Relaxed crystal structures

Li2Se (Pnma), relaxed in r2SCAN+D4:
{"group": "Pnma", "cell": {"a": 6.594, "b": 3.979, "c": 7.569}, "sites": [["Se", "4c", 0.2453, 0.25, 0.1115], ["Li", "4c", 0.3595, 0.25, 0.4295], ["Li", "4c", 0.9769, 0.25, 0.6661]]}

YSeF (Pnma), relaxed in r2SCAN+D4:
{"group": "Pnma", "cell": {"a": 9.926, "b": 4.092, "c": 6.309}, "sites": [["Y", "4c", 0.0788, 0.25, 0.2336], ["Se", "4c", 0.3342, 0.25, 0.0343], ["F", "4c", 0.9665, 0.25, 0.9092]]}

Li2S (Pnma), relaxed in r2SCAN+D4:
{"group": "Pnma", "cell": {"a": 6.267, "b": 3.787, "c": 7.195}, "sites": [["S", "4c", 0.2449, 0.25, 0.1097], ["Li", "4c", 0.3588, 0.25, 0.4281], ["Li", "4c", 0.9785, 0.25, 0.6656]]}

GaOF (Pnma), relaxed in r2SCAN+D4:
{"group": "Pnma", "cell": {"a": 9.162, "b": 3.044, "c": 4.831}, "sites": [["Ga", "4c", 0.1598, 0.25, 0.979], ["O", "4c", 0.7768, 0.25, 0.2072], ["F", "4c", 0.9648, 0.25, 0.8106]]}

CdClF (Pnma), relaxed in r2SCAN+D4:
{"group": "Pnma", "cell": {"a": 9.452, "b": 3.909, "c": 6.015}, "sites": [["Cd", "4c", 0.087, 0.25, 0.2254], ["Cl", "4c", 0.3468, 0.25, 0.0413], ["F", "4c", 0.9188, 0.25, 0.9429]]}

CuHS (Pnma), relaxed in r2SCAN+D4:
{"group": "Pnma", "cell": {"a": 7.68, "b": 3.967, "c": 5.024}, "sites": [["Cu", "4c", 0.1085, 0.25, 0.5466], ["S", "4c", 0.3561, 0.25, 0.2651], ["H", "4c", 0.4634, 0.25, 0.4788]]}

YSCl (Pnma), relaxed in r2SCAN+D4:
{"group": "Pnma", "cell": {"a": 9.764, "b": 4.206, "c": 6.959}, "sites": [["Y", "4c", 0.1637, 0.25, 0.1221], ["S", "4c", 0.3795, 0.25, 0.3805], ["Cl", "4c", 0.39, 0.25, 0.8792]]}

YSeCl (Pnma), relaxed in r2SCAN+D4:
{"group": "Pnma", "cell": {"a": 10.334, "b": 4.241, "c": 7.111}, "sites": [["Y", "4c", 0.1662, 0.25, 0.1212], ["Se", "4c", 0.3854, 0.25, 0.3678], ["Cl", "4c", 0.38, 0.25, 0.8749]]}

CdBrF (Pnma), relaxed in r2SCAN+D3:
{"group": "Pnma", "cell": {"a": 10.745, "b": 3.8, "c": 6.375}, "sites": [["Cd", "4c", 0.13, 0.25, 0.0929], ["Br", "4c", 0.3533, 0.25, 0.9057], ["F", "4c", 0.9213, 0.25, 0.0847]]}

CdBrF (Pnma), relaxed in r2SCAN:
{"group": "Pnma", "cell": {"a": 10.888, "b": 3.817, "c": 6.455}, "sites": [["Cd", "4c", 0.1296, 0.25, 0.0872], ["Br", "4c", 0.3497, 0.25, 0.8972], ["F", "4c", 0.9233, 0.25, 0.0848]]}

CdBrCl (Pnma), relaxed in r2SCAN:
{"group": "Pnma", "cell": {"a": 13.305, "b": 3.961, "c": 6.446}, "sites": [["Cd", "4c", 0.1285, 0.25, 0.0089], ["Br", "4c", 0.3042, 0.25, 0.7746], ["Cl", "4c", 0.9499, 0.25, 0.2083]]}

CdBrCl (Pnma), relaxed in r2SCAN+D4:
{"group": "Pnma", "cell": {"a": 13.207, "b": 3.948, "c": 6.145}, "sites": [["Cd", "4c", 0.132, 0.25, 0.9972], ["Cl", "4c", 0.2912, 0.25, 0.7287], ["Br", "4c", 0.9565, 0.25, 0.2531]]}
